Relaxed structures from a DFT study of an adlayer of Cp on Si-terminated Mo3Si(110)

They can include metastable forms and reference structures, such as a clean host or a free molecule. Learned potentials proposed many of the starting structures, and made any amorphous part.

A slab (C25H25Mo72Si36), relaxed in rev-vdW-DF2 with the first 48 atoms held:
158
Lattice="14.6733 0 0 -4.8911 13.8341 0 0 0 25" pbc="T T F"
Si 7.337 0 6
Si 3.261 1.153 6
Si -0.815 2.306 6
Si 9.782 3.459 6
Si 5.706 4.611 6
Si 1.63 5.764 6
Si -2.446 6.917 6
Si 8.152 8.07 6
Si 4.076 9.223 6
Si 0 10.376 6
Si -4.076 11.528 6
Si 6.522 12.681 6
Mo 0.815 0.288 6.865
Mo 9.782 0.865 6.865
Mo 7.337 2.594 6.865
Mo 1.63 3.17 6.865
Mo -0.815 4.9 6.865
Mo 8.152 5.476 6.865
Mo 5.706 7.205 6.865
Mo 0 7.782 6.865
Mo -2.446 9.511 6.865
Mo 6.521 10.087 6.865
Mo 4.076 11.817 6.865
Mo -1.63 12.393 6.865
Mo 5.299 0.576 7.729
Mo 12.635 0.576 7.729
Mo 4.484 2.882 7.729
Mo 11.82 2.882 7.729
Mo 3.668 5.188 7.729
Mo 11.005 5.188 7.729
Mo 2.853 7.493 7.729
Mo 10.19 7.493 7.729
Mo 2.038 9.799 7.729
Mo 9.375 9.799 7.729
Mo 1.223 12.105 7.729
Mo 8.559 12.105 7.729
Mo 8.152 0.288 8.594
Mo 2.446 0.865 8.594
Mo 0 2.594 8.594
Mo 8.967 3.17 8.594
Mo 6.522 4.9 8.594
Mo 0.815 5.476 8.594
Mo -1.63 7.205 8.594
Mo 7.337 7.782 8.594
Mo 4.891 9.511 8.594
Mo -0.815 10.087 8.594
Mo -3.261 11.817 8.594
Mo 5.706 12.393 8.594
Si 10.601 1.132 9.417
Si 6.512 2.321 9.418
Si 2.452 3.446 9.429
Si 13.037 4.608 9.412
Si 8.954 5.766 9.448
Si 4.907 6.908 9.431
Si 0.824 8.063 9.439
Si -3.261 9.246 9.428
Si 7.332 10.375 9.431
Si 3.263 11.535 9.441
Si -0.821 12.692 9.417
Si -4.882 13.833 9.416
Mo 12.975 1.952 10.297
Mo 10.669 3.789 10.33
Mo 2.562 6.067 10.332
Mo 11.308 6.598 10.3
Mo 9.051 8.395 10.318
Mo 3.189 8.875 10.32
Mo 0.883 10.702 10.32
Mo 9.665 11.242 10.343
Mo 1.521 13.551 10.323
Mo 4.161 1.484 10.387
Mo 4.804 4.282 10.397
Mo 7.461 12.983 10.383
Mo 8.573 1.747 11.108
Mo 0.383 4.026 11.11
Mo -0.432 6.349 11.112
Mo -1.229 8.653 11.111
Mo 5.314 10.946 11.139
Mo -2.014 10.963 11.14
Mo -2.842 13.273 11.13
Mo 4.507 13.264 11.132
Mo 1.193 1.731 11.188
Mo 7.764 4.03 11.169
Mo 6.94 6.339 11.158
Mo 6.117 8.641 11.172
Mo 11.317 1.471 12.028
Mo 12.339 4.369 12.007
Mo 2.512 11.251 12.031
Mo 1.485 8.338 12.114
Mo 10.72 8.963 12.051
Mo 5.883 2.013 12.201
Mo 3.063 3.734 12.199
Mo 9.725 6.013 12.202
Mo 4.229 6.759 12.197
Mo 7.981 10.55 12.213
Mo -0.141 12.83 12.17
Mo 9.134 13.599 12.264
Si 1.596 5.822 12.59
Si 12.172 6.913 12.643
Si 10.596 11.484 12.624
Si 2.483 13.774 12.599
Si 3.216 1.171 12.726
Si 13.744 2.318 12.69
Si 5.76 4.573 12.724
Si 8.245 8.057 12.67
Si 3.988 9.261 12.684
Si 6.484 12.741 12.694
Si 9.769 3.418 12.776
Si -0.033 10.337 12.785
C 6.458 0.568 14.323
C 5.388 1.626 14.299
C 3.559 4.071 14.301
C 2.521 5.155 14.312
C 9.613 12.15 14.377
C 8.61 13.264 14.365
C 4.027 0.918 14.459
C 4.93 4.747 14.463
C 4.632 6.207 14.54
C 3.267 6.433 14.525
C 7.212 12.637 14.485
C 0.856 13.103 14.501
C -0.523 13.292 14.485
C 8.834 10.89 14.561
C 7.473 11.158 14.553
C 10.339 4.89 14.742
H 11.419 4.992 14.716
H -1.258 12.528 14.744
C 9.634 3.591 14.791
H 5.375 6.967 14.789
H 2.785 7.353 14.826
C -0.219 9.907 14.772
H 6.695 10.427 14.781
H 1.39 12.202 14.795
H 1.645 4.948 14.945
C 0.775 8.813 14.866
H 1.848 8.998 14.859
H 9.294 9.949 14.851
H 13.711 0.278 15.024
H 7.324 0.764 14.976
H 5.556 2.46 14.984
H 3.354 3.238 14.979
C 9.417 5.91 14.974
H -4.175 12.305 15.012
H 9.666 6.96 15.107
C -1.487 9.291 15.121
H -2.442 9.818 15.147
H 10.146 2.721 15.216
C 8.273 3.933 15.199
C 0.1 7.648 15.196
H 3.431 1.244 15.33
H 7.48 3.201 15.331
H 5.53 4.371 15.306
C 8.146 5.295 15.275
H 0.539 6.665 15.341
C -1.292 7.944 15.346
H 0.023 10.859 15.258
H 6.584 13.036 15.297
H 7.235 5.85 15.489
H -2.061 7.22 15.612

A slab (C25H25Mo72Si36), relaxed in rev-vdW-DF2 with the first 48 atoms held:
158
Lattice="14.6733 0 0 -4.8911 13.8341 0 0 0 25" pbc="T T F"
Si 7.337 0 6
Si 3.261 1.153 6
Si -0.815 2.306 6
Si 9.782 3.459 6
Si 5.706 4.611 6
Si 1.63 5.764 6
Si -2.446 6.917 6
Si 8.152 8.07 6
Si 4.076 9.223 6
Si 0 10.376 6
Si -4.076 11.528 6
Si 6.522 12.681 6
Mo 0.815 0.288 6.865
Mo 9.782 0.865 6.865
Mo 7.337 2.594 6.865
Mo 1.63 3.17 6.865
Mo -0.815 4.9 6.865
Mo 8.152 5.476 6.865
Mo 5.706 7.205 6.865
Mo 0 7.782 6.865
Mo -2.446 9.511 6.865
Mo 6.521 10.087 6.865
Mo 4.076 11.817 6.865
Mo -1.63 12.393 6.865
Mo 5.299 0.576 7.729
Mo 12.635 0.576 7.729
Mo 4.484 2.882 7.729
Mo 11.82 2.882 7.729
Mo 3.668 5.188 7.729
Mo 11.005 5.188 7.729
Mo 2.853 7.493 7.729
Mo 10.19 7.493 7.729
Mo 2.038 9.799 7.729
Mo 9.375 9.799 7.729
Mo 1.223 12.105 7.729
Mo 8.559 12.105 7.729
Mo 8.152 0.288 8.594
Mo 2.446 0.865 8.594
Mo 0 2.594 8.594
Mo 8.967 3.17 8.594
Mo 6.522 4.9 8.594
Mo 0.815 5.476 8.594
Mo -1.63 7.205 8.594
Mo 7.337 7.782 8.594
Mo 4.891 9.511 8.594
Mo -0.815 10.087 8.594
Mo -3.261 11.817 8.594
Mo 5.706 12.393 8.594
Si 0.011 0 9.445
Si 10.591 1.15 9.43
Si 6.527 2.327 9.449
Si 2.442 3.463 9.419
Si -1.633 4.618 9.429
Si 8.956 5.767 9.446
Si 4.908 6.909 9.434
Si 0.82 8.05 9.444
Si -3.254 9.227 9.426
Si 7.335 10.364 9.449
Si 3.274 11.523 9.438
Si -0.822 12.689 9.437
Mo 4.152 1.516 10.302
Mo 12.957 1.984 10.294
Mo 10.67 3.795 10.331
Mo 2.562 6.062 10.349
Mo 11.309 6.602 10.303
Mo 9.054 8.392 10.327
Mo 3.182 8.858 10.324
Mo 0.9 10.677 10.302
Mo 9.686 11.198 10.311
Mo 7.428 12.98 10.324
Mo 1.558 13.533 10.303
Mo 4.785 4.298 10.393
Mo 8.583 1.721 11.144
Mo 0.398 4.021 11.139
Mo -0.43 6.348 11.141
Mo -1.226 8.658 11.138
Mo -2.043 10.95 11.133
Mo 5.311 10.958 11.126
Mo -2.847 13.257 11.144
Mo 4.505 13.264 11.143
Mo 1.248 1.745 11.175
Mo 7.775 4.023 11.152
Mo 6.943 6.338 11.16
Mo 6.107 8.642 11.164
Mo 12.322 4.355 12.042
Mo 2.511 11.282 12.013
Mo -0.048 12.936 12.027
Mo 11.359 1.419 12.063
Mo 5.844 1.972 12.105
Mo 1.466 8.336 12.14
Mo 10.71 8.978 12.085
Mo 9.051 13.581 12.051
Mo 9.684 6.009 12.18
Mo 4.249 6.759 12.209
Mo 8.027 10.623 12.177
Mo 3.103 3.684 12.268
Si 1.635 5.809 12.624
Si 3.376 1.136 12.675
Si 13.778 2.275 12.675
Si 5.761 4.543 12.697
Si 12.139 6.896 12.652
Si 8.247 8.101 12.673
Si 3.983 9.279 12.679
Si 10.506 11.502 12.668
Si 9.839 3.433 12.782
Si 0.01 10.429 12.753
Si 6.546 12.727 12.77
Si 2.436 13.773 12.767
H 6.907 2.631 14.41
C 3.624 4.052 14.36
C 2.62 5.165 14.365
H 6.469 9.97 14.383
C 5.023 4.681 14.485
H 8.14 5.544 14.47
C 4.762 6.154 14.56
C 3.404 6.423 14.554
C 7.017 10.882 14.618
C 7.629 0.492 14.727
C 6.677 1.615 14.734
C 9.151 5.189 14.669
H 1.928 8.993 14.743
C 6.387 12.217 14.739
H 8.712 0.652 14.753
C 9.532 3.761 14.771
H 5.535 6.889 14.793
C 0.842 8.912 14.776
C -0.049 10.095 14.76
H 2.951 7.356 14.867
H 3.396 3.222 15.033
H 1.745 4.998 15.01
H 5.316 12.297 14.957
H 8.79 3.023 15.088
C 10.223 5.953 15.119
C 0.073 7.81 15.134
C 8.312 10.975 15.12
H 0.317 11.061 15.126
H 0.424 6.785 15.23
H 10.228 7.037 15.201
C -1.344 9.604 15.175
H 9.017 10.151 15.2
H 5.642 4.284 15.306
H -2.239 10.222 15.258
C 5.525 1.185 15.382
C 10.851 3.769 15.389
C -1.271 8.237 15.363
C 7.372 13.038 15.427
H 4.62 1.768 15.527
C 11.275 5.067 15.545
C 2.097 13.271 15.486
H 11.435 2.875 15.603
H -2.097 7.589 15.646
C 8.531 12.314 15.595
H 12.126 0.258 15.667
H 2.544 12.295 15.68
C 0.82 13.677 15.828
H 12.251 5.374 15.917
H 9.469 12.692 15.999
H 0.069 13.08 16.344

A slab (C25H25Mo72Si36), relaxed in rev-vdW-DF2 with the first 48 atoms held:
158
Lattice="14.6733 0 0 -4.8911 13.8341 0 0 0 25" pbc="T T F"
Si 7.337 0 6
Si 3.261 1.153 6
Si -0.815 2.306 6
Si 9.782 3.459 6
Si 5.706 4.611 6
Si 1.63 5.764 6
Si -2.446 6.917 6
Si 8.152 8.07 6
Si 4.076 9.223 6
Si 0 10.376 6
Si -4.076 11.528 6
Si 6.522 12.681 6
Mo 0.815 0.288 6.865
Mo 9.782 0.865 6.865
Mo 7.337 2.594 6.865
Mo 1.63 3.17 6.865
Mo -0.815 4.9 6.865
Mo 8.152 5.476 6.865
Mo 5.706 7.205 6.865
Mo 0 7.782 6.865
Mo -2.446 9.511 6.865
Mo 6.521 10.087 6.865
Mo 4.076 11.817 6.865
Mo -1.63 12.393 6.865
Mo 5.299 0.576 7.729
Mo 12.635 0.576 7.729
Mo 4.484 2.882 7.729
Mo 11.82 2.882 7.729
Mo 3.668 5.188 7.729
Mo 11.005 5.188 7.729
Mo 2.853 7.493 7.729
Mo 10.19 7.493 7.729
Mo 2.038 9.799 7.729
Mo 9.375 9.799 7.729
Mo 1.223 12.105 7.729
Mo 8.559 12.105 7.729
Mo 8.152 0.288 8.594
Mo 2.446 0.865 8.594
Mo 0 2.594 8.594
Mo 8.967 3.17 8.594
Mo 6.522 4.9 8.594
Mo 0.815 5.476 8.594
Mo -1.63 7.205 8.594
Mo 7.337 7.782 8.594
Mo 4.891 9.511 8.594
Mo -0.815 10.087 8.594
Mo -3.261 11.817 8.594
Mo 5.706 12.393 8.594
Si 0.008 0 9.421
Si 10.595 1.133 9.424
Si 6.521 2.328 9.444
Si 2.438 3.458 9.425
Si 13.041 4.61 9.43
Si 8.955 5.769 9.444
Si 4.905 6.912 9.434
Si 0.823 8.051 9.443
Si -3.26 9.239 9.431
Si 7.326 10.376 9.432
Si 3.275 11.519 9.434
Si -0.818 12.688 9.428
Mo 4.146 1.518 10.303
Mo 12.975 1.956 10.295
Mo 10.671 3.79 10.325
Mo 2.561 6.063 10.348
Mo 11.312 6.598 10.295
Mo 9.045 8.405 10.322
Mo 3.184 8.861 10.325
Mo 0.898 10.678 10.301
Mo 9.663 11.239 10.337
Mo 1.552 13.534 10.302
Mo 4.781 4.298 10.393
Mo 7.46 12.984 10.384
Mo 8.568 1.731 11.14
Mo 0.398 4.021 11.132
Mo 7.768 4.028 11.148
Mo -0.427 6.343 11.136
Mo -1.222 8.65 11.135
Mo -2.019 10.946 11.135
Mo 5.305 10.955 11.138
Mo -2.836 13.268 11.124
Mo 4.473 13.273 11.134
Mo 1.221 1.726 11.196
Mo 6.936 6.337 11.151
Mo 6.109 8.645 11.176
Mo 11.319 1.459 12.023
Mo 12.308 4.351 12.045
Mo 2.509 11.281 12.01
Mo -0.051 12.94 12.025
Mo 5.838 1.977 12.102
Mo 1.466 8.331 12.138
Mo 10.716 8.958 12.065
Mo 9.698 6.017 12.166
Mo 4.247 6.759 12.205
Mo 7.983 10.559 12.208
Mo 3.1 3.678 12.266
Mo 9.141 13.596 12.266
Si 1.633 5.802 12.624
Si 12.146 6.887 12.649
Si 10.6 11.485 12.616
Si 3.367 1.136 12.673
Si 13.758 2.307 12.68
Si 5.757 4.545 12.694
Si 8.234 8.063 12.677
Si 3.978 9.275 12.683
Si 6.463 12.744 12.693
Si 9.825 3.453 12.781
Si 0.022 10.425 12.753
Si 2.422 13.777 12.765
H 6.905 2.634 14.405
C 3.622 4.053 14.357
C 2.617 5.168 14.364
C 9.604 12.167 14.369
C 8.601 13.275 14.37
C 5.02 4.682 14.483
H 8.149 5.543 14.489
C 8.832 10.902 14.55
C 7.206 12.643 14.484
C 4.761 6.154 14.559
C 3.404 6.424 14.554
C 7.47 11.167 14.553
C 7.632 0.496 14.721
H 8.715 0.652 14.735
C 6.679 1.619 14.735
C 9.157 5.181 14.689
H 1.918 8.976 14.738
C 9.531 3.751 14.778
H 5.535 6.89 14.787
C 0.832 8.905 14.779
H 9.296 9.963 14.842
C -0.048 10.097 14.763
H 6.695 10.433 14.781
H 2.952 7.358 14.865
H 13.701 0.29 15.026
H 3.395 3.224 15.032
H 1.745 5.002 15.015
H -4.172 12.325 14.987
H 8.789 3.012 15.093
C 10.237 5.935 15.132
C 0.053 7.809 15.134
H 0.328 11.059 15.127
H 0.393 6.78 15.224
H 10.252 7.02 15.212
C -1.347 9.617 15.18
H 5.64 4.283 15.303
H -2.236 10.242 15.266
H 6.574 13.04 15.294
C 5.532 1.187 15.39
C 10.857 3.747 15.38
C -1.287 8.249 15.365
H 4.626 1.769 15.537
C 11.29 5.042 15.539
C 2.106 13.273 15.482
H 11.438 2.848 15.581
H -2.119 7.608 15.647
H 2.556 12.298 15.669
C 0.831 13.679 15.834
H 12.272 5.344 15.901
H 0.084 13.081 16.354

A slab (C25H25Mo72Si36), relaxed in rev-vdW-DF2 with the first 48 atoms held:
158
Lattice="14.6733 0 0 -4.8911 13.8341 0 0 0 25" pbc="T T F"
Si 7.337 0 6
Si 3.261 1.153 6
Si -0.815 2.306 6
Si 9.782 3.459 6
Si 5.706 4.611 6
Si 1.63 5.764 6
Si -2.446 6.917 6
Si 8.152 8.07 6
Si 4.076 9.223 6
Si 0 10.376 6
Si -4.076 11.528 6
Si 6.522 12.681 6
Mo 0.815 0.288 6.865
Mo 9.782 0.865 6.865
Mo 7.337 2.594 6.865
Mo 1.63 3.17 6.865
Mo -0.815 4.9 6.865
Mo 8.152 5.476 6.865
Mo 5.706 7.205 6.865
Mo 0 7.782 6.865
Mo -2.446 9.511 6.865
Mo 6.521 10.087 6.865
Mo 4.076 11.817 6.865
Mo -1.63 12.393 6.865
Mo 5.299 0.576 7.729
Mo 12.635 0.576 7.729
Mo 4.484 2.882 7.729
Mo 11.82 2.882 7.729
Mo 3.668 5.188 7.729
Mo 11.005 5.188 7.729
Mo 2.853 7.493 7.729
Mo 10.19 7.493 7.729
Mo 2.038 9.799 7.729
Mo 9.375 9.799 7.729
Mo 1.223 12.105 7.729
Mo 8.559 12.105 7.729
Mo 8.152 0.288 8.594
Mo 2.446 0.865 8.594
Mo 0 2.594 8.594
Mo 8.967 3.17 8.594
Mo 6.522 4.9 8.594
Mo 0.815 5.476 8.594
Mo -1.63 7.205 8.594
Mo 7.337 7.782 8.594
Mo 4.891 9.511 8.594
Mo -0.815 10.087 8.594
Mo -3.261 11.817 8.594
Mo 5.706 12.393 8.594
Si 0.008 0 9.42
Si 10.595 1.133 9.424
Si 6.521 2.328 9.444
Si 2.438 3.459 9.425
Si 13.041 4.61 9.43
Si 8.955 5.769 9.444
Si 4.905 6.912 9.433
Si 0.823 8.05 9.443
Si -3.26 9.239 9.431
Si 7.326 10.376 9.431
Si 3.274 11.52 9.434
Si -0.818 12.688 9.428
Mo 4.146 1.518 10.303
Mo 12.974 1.956 10.295
Mo 10.671 3.79 10.325
Mo 2.561 6.063 10.349
Mo 11.312 6.598 10.295
Mo 9.045 8.405 10.322
Mo 3.184 8.862 10.324
Mo 0.898 10.678 10.301
Mo 9.663 11.239 10.337
Mo 1.552 13.534 10.302
Mo 4.78 4.298 10.393
Mo 7.459 12.984 10.384
Mo 8.567 1.731 11.141
Mo 0.397 4.021 11.132
Mo 7.768 4.028 11.148
Mo -0.428 6.343 11.136
Mo -1.222 8.65 11.135
Mo -2.019 10.946 11.134
Mo 5.305 10.956 11.138
Mo -2.836 13.268 11.124
Mo 4.473 13.273 11.135
Mo 1.221 1.726 11.196
Mo 6.935 6.337 11.15
Mo 6.109 8.645 11.175
Mo 11.319 1.459 12.024
Mo 12.308 4.351 12.045
Mo 2.508 11.281 12.009
Mo -0.052 12.939 12.025
Mo 5.837 1.976 12.102
Mo 1.467 8.332 12.138
Mo 10.715 8.958 12.065
Mo 9.697 6.018 12.166
Mo 4.247 6.76 12.204
Mo 7.982 10.559 12.208
Mo 3.1 3.678 12.264
Mo 9.141 13.596 12.266
Si 1.632 5.803 12.625
Si 12.145 6.887 12.649
Si 10.6 11.484 12.616
Si 3.366 1.136 12.673
Si 13.758 2.307 12.68
Si 5.757 4.545 12.694
Si 8.234 8.063 12.676
Si 3.979 9.276 12.682
Si 6.464 12.745 12.693
Si 9.824 3.453 12.782
Si 0.021 10.423 12.753
Si 2.421 13.777 12.766
H 6.907 2.633 14.406
C 3.62 4.057 14.355
C 2.616 5.173 14.363
C 9.605 12.166 14.369
C 8.602 13.274 14.37
C 5.019 4.685 14.482
H 8.144 5.547 14.481
C 8.832 10.901 14.55
C 7.207 12.642 14.484
C 4.761 6.157 14.558
C 3.404 6.429 14.552
C 7.471 11.166 14.553
C 7.617 0.49 14.725
C 6.672 1.619 14.734
C 9.149 5.183 14.687
H 1.93 9.007 14.745
H 8.701 0.638 14.75
C 9.52 3.752 14.776
H 5.536 6.892 14.786
C 0.845 8.919 14.781
H 9.296 9.961 14.841
C -0.055 10.095 14.764
H 6.695 10.432 14.782
H 2.953 7.364 14.863
H 13.702 0.288 15.026
H 3.391 3.23 15.032
H 1.745 5.007 15.017
H -4.172 12.323 14.987
H 8.776 3.014 15.087
C 10.227 5.935 15.14
C 0.084 7.809 15.131
H 0.302 11.064 15.13
H 0.443 6.786 15.224
H 10.245 7.02 15.221
C -1.347 9.591 15.175
H 5.638 4.285 15.303
H -2.247 10.2 15.26
H 6.576 13.039 15.295
C 5.518 1.196 15.382
C 10.843 3.745 15.387
C -1.264 8.224 15.358
H 4.616 1.785 15.525
C 2.078 13.271 15.482
H 11.421 2.844 15.591
C 11.276 5.039 15.553
H -2.086 7.568 15.634
H 2.518 12.292 15.671
C 0.804 13.686 15.826
H 12.255 5.338 15.923
H 0.049 13.094 16.342

A slab (C30H30Mo72Si36), relaxed in rev-vdW-DF2 with the first 48 atoms held:
168
Lattice="14.6733 0 0 -4.8911 13.8341 0 0 0 25" pbc="T T F"
Si 7.337 0 6
Si 3.261 1.153 6
Si -0.815 2.306 6
Si 9.782 3.459 6
Si 5.706 4.611 6
Si 1.63 5.764 6
Si -2.446 6.917 6
Si 8.152 8.07 6
Si 4.076 9.223 6
Si 0 10.376 6
Si -4.076 11.528 6
Si 6.522 12.681 6
Mo 0.815 0.288 6.865
Mo 9.782 0.865 6.865
Mo 7.337 2.594 6.865
Mo 1.63 3.17 6.865
Mo -0.815 4.9 6.865
Mo 8.152 5.476 6.865
Mo 5.706 7.205 6.865
Mo 0 7.782 6.865
Mo -2.446 9.511 6.865
Mo 6.521 10.087 6.865
Mo 4.076 11.817 6.865
Mo -1.63 12.393 6.865
Mo 5.299 0.576 7.729
Mo 12.635 0.576 7.729
Mo 4.484 2.882 7.729
Mo 11.82 2.882 7.729
Mo 3.668 5.188 7.729
Mo 11.005 5.188 7.729
Mo 2.853 7.493 7.729
Mo 10.19 7.493 7.729
Mo 2.038 9.799 7.729
Mo 9.375 9.799 7.729
Mo 1.223 12.105 7.729
Mo 8.559 12.105 7.729
Mo 8.152 0.288 8.594
Mo 2.446 0.865 8.594
Mo 0 2.594 8.594
Mo 8.967 3.17 8.594
Mo 6.522 4.9 8.594
Mo 0.815 5.476 8.594
Mo -1.63 7.205 8.594
Mo 7.337 7.782 8.594
Mo 4.891 9.511 8.594
Mo -0.815 10.087 8.594
Mo -3.261 11.817 8.594
Mo 5.706 12.393 8.594
Si 10.595 1.161 9.434
Si 6.535 2.304 9.432
Si 2.441 3.455 9.442
Si -1.633 4.62 9.428
Si 8.956 5.766 9.445
Si 4.899 6.926 9.428
Si 0.814 8.074 9.418
Si 7.345 10.363 9.438
Si 3.273 11.537 9.42
Si -0.81 12.682 9.422
Si -4.885 13.827 9.428
Si -3.243 9.228 9.457
Mo 4.193 1.442 10.327
Mo 12.977 1.991 10.316
Mo 10.666 3.802 10.32
Mo 4.809 4.297 10.323
Mo 2.538 6.127 10.326
Mo 11.302 6.63 10.307
Mo 9.073 8.371 10.317
Mo 0.888 10.693 10.286
Mo 9.716 11.182 10.33
Mo 7.414 12.981 10.307
Mo 3.158 8.874 10.383
Mo 1.522 13.538 10.39
Mo 1.197 1.726 11.139
Mo 0.395 4.012 11.141
Mo 7.753 4.032 11.149
Mo -0.423 6.339 11.125
Mo 6.119 8.652 11.139
Mo 5.311 10.97 11.117
Mo -2.868 13.238 11.128
Mo 4.518 13.264 11.128
Mo 8.581 1.748 11.155
Mo 6.934 6.346 11.15
Mo -1.196 8.651 11.169
Mo -2.014 10.966 11.165
Mo 11.38 1.411 12.013
Mo 12.319 4.332 12.019
Mo 2.54 11.28 11.982
Mo 9.012 13.549 12.022
Mo 3.159 3.712 12.067
Mo 8.064 10.657 12.056
Mo 5.865 2.128 12.199
Mo 9.645 6.006 12.175
Mo 4.259 6.651 12.197
Mo 10.767 8.983 12.166
Mo 1.471 8.295 12.268
Mo -0.153 12.932 12.274
Si 3.257 1.184 12.603
Si 1.653 5.74 12.609
Si 12.145 6.849 12.641
Si 5.671 4.604 12.678
Si 8.236 8.128 12.654
Si 4.101 9.304 12.689
Si 0.092 10.417 12.681
Si 2.529 13.806 12.701
Si 13.832 2.266 12.827
Si 9.879 3.437 12.785
Si 10.581 11.55 12.776
Si 6.571 12.716 12.809
C 4.262 0.509 14.343
H 7.995 5.399 14.338
C 1.992 6.907 14.361
C 2.097 8.395 14.371
C 0.404 13.266 14.367
C 6.671 0.102 14.485
C 6.361 1.571 14.521
C 4.99 1.798 14.51
C 3.382 6.388 14.535
C 4.289 7.44 14.542
C 3.583 8.762 14.482
C 9.019 5.134 14.598
H 9.925 9.063 14.645
H 6.413 10.078 14.604
H 4.86 12.288 14.551
C 10.851 9.638 14.686
C 5.949 12.307 14.686
H 7.092 2.334 14.777
C -0.479 2.361 14.801
H 4.497 2.716 14.821
C 9.509 3.745 14.765
H 3.596 5.365 14.834
H 5.351 7.341 14.777
C -3.798 11.119 14.771
H 3.362 0.357 14.951
H 1.188 6.47 14.969
H 1.41 8.929 15.033
C 6.66 11.058 15.012
H 0.216 12.418 15.03
H 0.676 0.428 15.118
H 13.208 2.009 15.142
H 8.822 2.948 15.064
H -0.717 4.608 15.053
C 10.006 5.994 15.071
H 9.918 7.073 15.146
H -2.265 8.125 15.127
C -2.565 9.171 15.07
C 0.649 1.511 15.24
C -0.099 3.727 15.221
H 10.006 11.646 15.18
H 3.839 9.466 15.29
C -2.479 11.441 15.261
H 2.408 13.572 15.315
C -1.736 10.283 15.399
C 10.784 3.879 15.458
H -2.134 12.449 15.476
C 6.562 13.326 15.54
H 11.14 0.536 15.567
C 11.095 5.209 15.592
H -0.699 10.218 15.727
C 1.605 2.307 15.803
H 11.412 3.042 15.758
C 1.145 3.684 15.783
C 7.653 11.351 15.919
H 12.009 5.614 16.024
H 2.551 1.98 16.235
H 1.704 4.53 16.183
C 7.603 12.756 16.234
H 8.363 10.637 16.336
H 8.287 13.275 16.905
